Relaxed structures: Amm2 BaTiO3(010) on I-42d CuBSe2(101)

4 cells of BaTiO3(010) on 3 of CuBSe2(101), with [201] along [1-3-1]; the film is strained by −0.4% and −3.3% in the plane and +0.9% along its normal. The learned potential PET-MAD placed the film on the substrate, for up to three pairs of terminations. DFT then relaxed up to 6 Å on each side of the interface, with the rest of the substrate held and the rest of the film rigid, and the same atoms of each slab alone.

The interface (24 B, 28 Ba, 24 Cu, 84 O, 48 Se and 28 Ti atoms), relaxed in r2SCAN+rVV10:
236
Lattice="7.91 5.4954 0 -7.91 5.4954 0 0 0 51.84" pbc="T T F"
Se -3.314 2.655 6.72
Se 1.959 2.655 6.72
Se -0.678 8.151 6.72
Cu 0.083 1.523 6.99
Cu -2.554 7.018 6.99
Cu 2.72 7.018 6.99
Cu -5.023 3.924 7.772
Cu 0.25 3.924 7.772
Cu 5.524 3.924 7.772
Se -4.029 6.006 8.322
Se 1.244 6.006 8.322
Se 6.517 6.006 8.322
B -2.696 2.156 8.621
B 2.577 2.156 8.621
B -0.06 7.652 8.621
Se -1.565 3.82 9.249
Se 3.709 3.82 9.249
Se 1.072 9.315 9.249
B 0.003 0.025 9.819
B -2.634 5.52 9.819
B 2.639 5.52 9.819
Se 1.303 1.599 10.185
Se -1.333 7.095 10.185
Se 3.94 7.095 10.185
Cu -0.002 3.41 10.975
Cu -2.639 8.906 10.975
Cu 2.634 8.906 10.975
Se -3.711 5.089 11.55
Se 1.562 5.089 11.55
Se 6.835 5.089 11.55
Cu -5.273 6.781 12.125
Cu 0 6.781 12.125
Cu 5.273 6.781 12.125
Se -1.318 3.092 12.916
Se 3.955 3.092 12.916
Se 1.318 8.588 12.916
B -2.637 4.666 13.282
B 2.637 4.666 13.282
B 0 10.161 13.282
Se 1.075 0.86 13.86
Se -1.562 6.356 13.86
Se 3.712 6.356 13.86
B 0 2.55 14.438
B -2.637 8.046 14.438
B 2.637 8.046 14.438
Se -3.955 4.124 14.803
Se 1.318 4.124 14.803
Se -1.318 9.619 14.803
Cu -5.273 5.931 15.595
Cu 0 5.931 15.595
Cu 5.273 5.931 15.595
Se -1.075 2.125 16.173
Se -3.712 7.621 16.173
Se 1.562 7.621 16.173
Cu -2.637 3.815 16.752
Cu 2.637 3.815 16.752
Cu 0 9.311 16.752
Se -6.592 5.622 17.543
Se -1.318 5.622 17.543
Se 3.955 5.622 17.543
B 0 1.7 17.908
B -2.637 7.196 17.908
B 2.637 7.196 17.908
Se -4.198 3.39 18.486
Se 1.075 3.39 18.486
Se -1.562 8.886 18.486
B -5.269 5.09 19.075
B -0.005 5.077 19.061
B 5.261 5.073 19.065
Se -1.311 1.136 19.444
Se -3.972 6.692 19.414
Se 1.314 6.654 19.436
Cu -2.614 2.964 20.206
Cu 0.016 8.479 20.242
Cu 2.542 2.932 20.312
Se 4.179 4.623 20.77
Se -6.316 4.681 20.817
Se -1.085 4.686 20.762
Cu -2.517 6.465 21.259
Cu 0.051 0.918 21.401
Cu 2.555 6.241 21.419
Se 3.917 8.06 22.092
Se -1.253 8.212 22.217
Se 1.286 2.675 22.27
B 0.03 4.236 22.484
B -5.197 4.252 22.537
B 5.298 4.255 22.479
Se -3.881 5.772 23.023
B -2.385 2.186 23.14
Se 1.057 5.884 23.216
Se 6.372 5.893 23.16
B -0.009 7.634 23.887
Se -1.345 3.682 23.985
Se 3.952 3.754 23.968
Se 1.518 9.23 24.073
B -4.422 7.307 24.164
O -0.59 7.47 25.122
O -4.753 6.993 25.416
O 3.266 6.801 25.627
O -0.571 1.196 25.749
Ba 1.254 5.487 26.492
Ba 5.261 5.469 26.494
Ba -2.657 5.482 26.569
Ba -6.55 5.487 26.743
Ti -0.672 2.549 26.794
O -2.642 2.811 26.777
O 1.332 2.871 26.808
Ti 3.269 8.036 26.829
O -2.661 8.24 26.829
Ti -0.668 8.202 26.943
O 1.288 8.264 26.933
Ti 3.275 2.723 26.999
O -0.68 4.236 28.148
O 3.3 4.229 28.078
O -4.564 4.26 28.139
O -0.693 6.841 28.106
O -0.692 9.678 28.071
O -4.633 6.923 28.219
O -0.654 1.445 28.329
O 3.31 6.919 28.296
Ba -2.648 2.763 29.598
Ti -4.638 5.449 29.645
Ti -0.699 5.442 29.604
O -6.593 5.478 29.61
O -2.632 5.516 29.625
O 1.338 5.494 29.605
O 5.285 5.481 29.622
Ba 1.296 2.761 29.657
Ti 3.258 5.535 29.659
Ti 7.204 5.549 29.663
Ba -2.637 8.242 29.683
Ba 1.296 8.238 29.657
O -4.618 4.098 31.035
O -0.663 4.1 31.033
O 3.294 4.103 31.033
O 3.295 6.84 31.048
O -4.622 6.853 31.035
O -0.653 6.864 31.013
O -0.663 9.601 31.042
O -0.663 1.339 31.061
O -2.641 2.705 32.479
O 1.314 2.705 32.479
Ti -0.666 2.816 32.48
Ti 3.289 2.816 32.48
Ba -6.598 5.502 32.48
Ba -2.643 5.502 32.48
Ba 1.312 5.502 32.48
Ba 5.267 5.502 32.48
O -2.641 8.2 32.479
O 1.314 8.2 32.479
Ti -0.666 8.312 32.48
Ti 3.289 8.312 32.48
O -0.665 1.313 33.936
O -4.62 4.06 33.882
O -0.665 4.06 33.882
O 3.29 4.06 33.882
O -4.62 6.809 33.936
O -0.665 6.809 33.936
O 3.29 6.809 33.936
O -0.665 9.555 33.882
Ba -2.643 2.755 35.34
Ba 1.312 2.755 35.34
O -6.596 5.452 35.339
O -2.641 5.452 35.339
O 1.314 5.452 35.339
O 5.269 5.452 35.339
Ti -4.621 5.564 35.34
Ti -0.666 5.564 35.34
Ti 3.289 5.564 35.34
Ti 7.244 5.564 35.34
Ba -2.643 8.25 35.34
Ba 1.312 8.25 35.34
O -0.665 1.312 36.742
O -4.62 6.807 36.742
O -0.665 6.807 36.742
O 3.29 6.807 36.742
O -4.62 4.061 36.796
O -0.665 4.061 36.796
O 3.29 4.061 36.796
O -0.665 9.556 36.796
O -2.641 2.705 38.199
O 1.314 2.705 38.199
Ti -0.666 2.816 38.2
Ti 3.289 2.816 38.2
Ba -6.598 5.502 38.2
Ba -2.643 5.502 38.2
Ba 1.312 5.502 38.2
Ba 5.267 5.502 38.2
O -2.641 8.2 38.199
O 1.314 8.2 38.199
Ti -0.666 8.312 38.2
Ti 3.289 8.312 38.2
O -4.62 4.06 39.602
O -0.665 4.06 39.602
O 3.29 4.06 39.602
O -0.665 9.555 39.602
O -0.665 1.313 39.656
O -4.62 6.809 39.656
O -0.665 6.809 39.656
O 3.29 6.809 39.656
Ba -2.64 2.706 41.026
Ba 1.315 2.706 41.026
Ba -2.64 8.201 41.026
Ba 1.315 8.201 41.026
O -6.599 5.444 41.056
Ti -4.616 5.426 41.061
O -2.644 5.444 41.056
Ti -0.661 5.426 41.061
O 1.311 5.444 41.056
Ti 3.294 5.426 41.061
O 5.266 5.444 41.056
Ti 7.249 5.426 41.061
O -0.663 1.373 42.417
O -4.618 6.868 42.417
O -0.663 6.868 42.417
O 3.292 6.868 42.417
O -4.623 4.191 42.526
O -0.668 4.191 42.526
O 3.287 4.191 42.526
O -0.668 9.687 42.526
Ti -0.656 2.516 43.82
Ti 3.299 2.516 43.82
Ti -0.656 8.011 43.82
Ti 3.299 8.011 43.82
O -2.645 2.836 43.921
O 1.31 2.836 43.921
O -2.645 8.332 43.921
O 1.31 8.332 43.921
Ba -6.594 5.456 44.057
Ba -2.639 5.456 44.057
Ba 1.316 5.456 44.057
Ba 5.271 5.456 44.057
O -0.667 1.323 45.098
O -4.622 6.818 45.098
O -0.667 6.818 45.098
O 3.288 6.818 45.098

The strained slab of Amm2 BaTiO3(010) alone (28 Ba, 84 O and 28 Ti atoms), relaxed in r2SCAN+rVV10:
140
Lattice="7.91 5.4954 0 -7.91 5.4954 0 0 0 33.6" pbc="T T F"
O -0.636 1.38 7.057
O -4.591 6.874 7.057
O -0.636 6.874 7.057
O 3.319 6.874 7.057
Ba -6.576 5.524 8.091
Ba -2.621 5.523 8.094
Ba 1.334 5.523 8.093
Ba 5.289 5.524 8.093
O -2.61 2.899 8.234
O 1.345 2.899 8.234
O -2.61 8.395 8.234
O 1.345 8.395 8.233
Ti -0.645 2.581 8.324
Ti 3.31 2.581 8.324
Ti -0.645 8.076 8.323
Ti 3.31 8.076 8.324
O -4.584 4.264 9.607
O -0.628 4.264 9.607
O 3.327 4.264 9.607
O -0.628 9.759 9.607
O -0.632 1.446 9.738
O -4.587 6.942 9.738
O -0.632 6.942 9.738
O 3.322 6.942 9.738
Ba -2.633 2.762 11.109
Ba 1.323 2.762 11.108
O -6.544 5.517 11.084
Ti -4.662 5.476 11.085
O -2.589 5.516 11.083
Ti -0.706 5.476 11.086
O 1.366 5.516 11.083
Ti 3.249 5.476 11.085
O 5.321 5.517 11.083
Ti 7.204 5.476 11.085
Ba -2.632 8.258 11.108
Ba 1.322 8.258 11.108
O -0.635 1.375 12.52
O -4.592 4.121 12.505
O -0.637 4.121 12.505
O 3.318 4.121 12.505
O -4.59 6.871 12.52
O -0.635 6.871 12.519
O 3.32 6.871 12.52
O -0.637 9.616 12.505
O -2.619 2.712 13.934
O 1.336 2.712 13.934
Ti -0.644 2.823 13.935
Ti 3.311 2.823 13.935
Ba -6.576 5.509 13.934
Ba -2.621 5.509 13.934
Ba 1.334 5.509 13.934
Ba 5.289 5.509 13.934
O -2.619 8.207 13.934
O 1.336 8.207 13.934
Ti -0.644 8.319 13.935
Ti 3.311 8.319 13.935
O -4.598 4.067 15.336
O -0.643 4.067 15.336
O 3.312 4.067 15.336
O -0.643 9.562 15.336
O -0.643 1.32 15.39
O -4.598 6.816 15.39
O -0.643 6.816 15.39
O 3.311 6.816 15.39
Ba -2.621 2.762 16.794
Ba 1.334 2.762 16.794
O -6.574 5.459 16.794
O -2.619 5.459 16.794
O 1.336 5.46 16.794
O 5.291 5.46 16.794
Ti -4.599 5.571 16.795
Ti -0.644 5.571 16.795
Ti 3.311 5.571 16.795
Ti 7.266 5.571 16.795
Ba -2.621 8.257 16.794
Ba 1.334 8.257 16.794
O -0.643 1.319 18.196
O -4.598 6.814 18.196
O -0.643 6.814 18.196
O 3.312 6.814 18.196
O -4.598 4.068 18.25
O -0.644 4.068 18.25
O 3.311 4.068 18.25
O -0.643 9.563 18.25
O -2.619 2.712 19.654
O 1.336 2.712 19.654
Ti -0.644 2.823 19.655
Ti 3.311 2.823 19.655
Ba -6.576 5.509 19.654
Ba -2.621 5.509 19.654
Ba 1.334 5.509 19.654
Ba 5.289 5.509 19.654
O -2.619 8.207 19.654
O 1.336 8.207 19.654
Ti -0.644 8.319 19.655
Ti 3.311 8.319 19.655
O -0.643 1.32 21.11
O -4.598 4.067 21.056
O -0.643 4.067 21.056
O 3.312 4.067 21.056
O -4.598 6.816 21.11
O -0.643 6.816 21.11
O 3.311 6.816 21.11
O -0.643 9.562 21.056
Ba -2.618 2.713 22.481
Ba 1.337 2.713 22.481
Ti -4.594 5.433 22.516
Ti -0.639 5.433 22.516
Ti 3.316 5.433 22.516
Ti 7.271 5.433 22.516
O -6.577 5.451 22.511
O -2.622 5.451 22.511
O 1.333 5.451 22.511
O 5.288 5.451 22.511
Ba -2.618 8.208 22.481
Ba 1.337 8.208 22.481
O -0.642 1.38 23.871
O -4.597 6.875 23.871
O -0.642 6.875 23.871
O 3.313 6.875 23.871
O -4.601 4.198 23.981
O -0.646 4.198 23.981
O 3.309 4.198 23.981
O -0.646 9.694 23.981
Ti -0.634 2.523 25.274
Ti 3.321 2.523 25.274
Ti -0.634 8.018 25.274
Ti 3.321 8.018 25.274
O -2.623 2.843 25.375
O 1.331 2.843 25.375
O -2.623 8.339 25.375
O 1.331 8.339 25.375
Ba -6.572 5.463 25.512
Ba -2.618 5.463 25.512
Ba 1.337 5.463 25.512
Ba 5.292 5.463 25.512
O -0.645 1.329 26.552
O -4.6 6.825 26.552
O -0.645 6.825 26.552
O 3.31 6.825 26.552

The interface (24 B, 28 Ba, 24 Cu, 84 O, 48 Se and 28 Ti atoms), relaxed in r2SCAN+rVV10:
236
Lattice="7.91 5.4954 0 -7.91 5.4954 0 0 0 51.84" pbc="T T F"
Se -3.991 6.02 6.776
Se 1.282 6.02 6.776
Se 6.555 6.02 6.776
Se -1.547 3.812 7.474
Se 3.727 3.812 7.474
Se 1.09 9.307 7.474
B -2.347 1.992 7.659
B -4.984 7.487 7.659
B 0.29 7.487 7.659
B -2.644 5.412 8.194
B 2.629 5.412 8.194
B -0.008 10.907 8.194
Se 1.237 1.632 8.589
Se -1.399 7.128 8.589
Se 3.874 7.128 8.589
Cu -0.058 3.471 9.321
Cu -2.695 8.966 9.321
Cu 2.579 8.966 9.321
Se -3.705 5.069 9.948
Se 1.568 5.069 9.948
Se 6.841 5.069 9.948
Cu -5.27 6.785 10.481
Cu 0.004 6.785 10.481
Cu 5.277 6.785 10.481
Se -1.321 3.096 11.296
Se 3.953 3.096 11.296
Se 1.316 8.592 11.296
B -2.639 4.658 11.672
B 2.634 4.658 11.672
B -0.002 10.153 11.672
Se 1.075 0.86 12.24
Se -1.562 6.356 12.24
Se 3.712 6.356 12.24
B 0 2.55 12.819
B -2.637 8.046 12.819
B 2.637 8.046 12.819
Se -3.955 4.124 13.183
Se 1.318 4.124 13.183
Se -1.318 9.619 13.183
Cu -5.273 5.931 13.975
Cu 0 5.931 13.975
Cu 5.273 5.931 13.975
Se -1.075 2.125 14.553
Se -3.712 7.621 14.553
Se 1.562 7.621 14.553
Cu -2.637 3.815 15.132
Cu 2.637 3.815 15.132
Cu 0 9.311 15.132
Se -6.592 5.622 15.924
Se -1.318 5.622 15.924
Se 3.955 5.622 15.924
B 0 1.7 16.288
B -2.637 7.196 16.288
B 2.637 7.196 16.288
Se -4.198 3.39 16.867
Se 1.075 3.39 16.867
Se -1.562 8.886 16.867
B -5.273 5.08 17.445
B 0 5.08 17.445
B 5.273 5.08 17.445
Se -1.318 1.158 17.81
Se -3.955 6.654 17.81
Se 1.318 6.654 17.81
Cu -2.637 2.965 18.602
Cu 2.637 2.965 18.602
Cu 0 8.461 18.602
Se -6.36 4.662 19.176
Se -1.106 4.672 19.163
Se 4.208 4.678 19.175
Cu -0.103 0.785 19.816
Cu -2.666 6.345 19.785
Cu 2.563 6.306 19.823
Se 1.231 2.636 20.446
Se 3.944 8.109 20.513
Se -1.317 8.155 20.518
B -5.283 4.192 20.894
B -0.062 4.197 20.893
B 5.288 4.223 20.895
Se -4.243 5.898 21.487
Se 0.966 5.903 21.549
Se 6.374 5.856 21.661
B 2.508 2.091 21.946
B -2.702 2.085 22.081
B -0.079 7.655 22.092
Se 3.892 3.64 22.292
Se -1.38 3.682 22.417
Se 1.319 9.202 22.436
Cu 2.846 5.65 22.818
Cu -2.493 5.688 23.021
Cu 0.015 10.921 23.6
Se 1.696 1.716 23.749
Se 4.26 7.178 23.866
Se -1.01 7.34 23.888
Cu 0.237 3.393 24.141
Cu -4.855 3.736 24.056
Cu -2.751 8.811 24.267
O 4.049 4.349 25.444
O -0.045 4.596 25.547
O -4.009 4.706 25.487
O -0.099 10.196 25.463
Ba 1.95 6.035 26.313
Ba -2.019 6.041 26.638
Ba 5.844 6.036 26.585
Ba -5.994 6.045 26.655
O 1.952 8.68 26.679
O -2.033 3.209 26.81
Ti -4.005 3.457 26.817
Ti -0.074 8.972 26.79
O 1.941 3.263 26.897
Ti -0.076 3.425 26.938
Ti 3.837 3.396 26.946
O -1.939 8.697 26.899
O -0.042 1.819 28.096
O -3.97 7.306 28.094
O 0.034 7.296 28.097
O 3.884 7.331 28.105
O -4.012 4.631 28.214
O 3.926 4.679 28.216
O 0.006 10.136 28.212
O -0.061 4.641 28.263
Ti -0.113 0.57 29.606
Ba -2.045 3.317 29.635
O -5.94 6.075 29.594
Ti -4.055 6.069 29.623
O -1.997 6.073 29.585
Ti -0.089 6.113 29.577
O 1.959 6.056 29.632
Ti 3.828 6.101 29.58
O 5.922 6.067 29.582
Ba -2.026 8.819 29.62
Ba 1.917 8.8 29.581
Ba 1.911 3.329 29.664
O -0.043 1.957 31.011
O -3.993 4.715 31.012
O -0.044 4.706 31.036
O 3.923 4.706 31.019
O -3.995 7.455 31.011
O -0.043 7.469 31.011
O 3.915 7.466 31.014
O -0.036 10.209 31.009
Ti -4.003 3.256 32.446
Ti -0.048 3.256 32.446
Ti 3.907 3.256 32.446
O -2.023 3.367 32.445
O 1.932 3.367 32.445
Ba -5.98 6.065 32.445
Ba -2.025 6.065 32.445
Ba 1.93 6.065 32.445
Ba 5.885 6.065 32.445
Ti -0.048 8.751 32.446
O -2.023 8.863 32.445
O 1.932 8.863 32.445
O -0.047 2.013 33.847
O -4.002 7.508 33.847
O -0.047 7.508 33.847
O 3.908 7.508 33.847
O -4.002 4.759 33.901
O -0.047 4.759 33.901
O 3.908 4.759 33.901
O -0.047 10.254 33.901
Ti -0.048 0.508 35.306
Ba -2.025 3.318 35.305
Ba 1.93 3.318 35.305
Ti -4.003 6.004 35.306
Ti -0.048 6.004 35.306
Ti 3.907 6.004 35.306
O -5.978 6.115 35.304
O -2.023 6.115 35.304
O 1.932 6.115 35.304
O 5.887 6.115 35.304
Ba -2.025 8.813 35.305
Ba 1.93 8.813 35.305
O -4.002 4.76 36.707
O -0.047 4.76 36.707
O 3.908 4.76 36.707
O -0.047 10.256 36.707
O -0.047 2.011 36.761
O -4.002 7.506 36.761
O -0.047 7.506 36.761
O 3.908 7.506 36.761
Ti -4.003 3.256 38.166
Ti -0.048 3.256 38.166
Ti 3.907 3.256 38.166
O -2.023 3.367 38.164
O 1.932 3.367 38.164
Ba -5.98 6.065 38.165
Ba -2.025 6.065 38.165
Ba 1.93 6.065 38.165
Ba 5.885 6.065 38.165
Ti -0.048 8.751 38.166
O -2.023 8.863 38.164
O 1.932 8.863 38.164
O -0.047 2.013 39.567
O -4.002 4.759 39.621
O -0.047 4.759 39.621
O 3.908 4.759 39.621
O -4.002 7.508 39.567
O -0.047 7.508 39.567
O 3.908 7.508 39.567
O -0.047 10.254 39.621
Ti -0.043 0.646 41.026
Ba -2.022 3.366 40.991
Ba 1.933 3.366 40.991
O -5.981 6.124 41.021
Ti -3.998 6.141 41.026
O -2.026 6.124 41.021
Ti -0.043 6.141 41.026
O 1.929 6.124 41.021
Ti 3.912 6.141 41.026
O 5.884 6.124 41.021
Ba -2.022 8.862 40.991
Ba 1.933 8.862 40.991
O -4 4.699 42.382
O -0.045 4.699 42.382
O 3.909 4.699 42.382
O -0.046 10.195 42.382
O -0.05 1.881 42.492
O -4.005 7.376 42.492
O -0.05 7.376 42.492
O 3.905 7.376 42.492
Ti -3.993 3.556 43.785
Ti -0.038 3.557 43.785
Ti 3.917 3.557 43.785
Ti -0.038 9.052 43.785
O -2.027 3.236 43.886
O 1.928 3.236 43.886
O -2.027 8.731 43.886
O 1.928 8.731 43.886
Ba -5.976 6.111 44.022
Ba -2.021 6.111 44.022
Ba 1.934 6.111 44.022
Ba 5.889 6.111 44.022
O -4.004 4.75 45.063
O -0.049 4.75 45.063
O 3.906 4.75 45.063
O -0.049 10.245 45.063
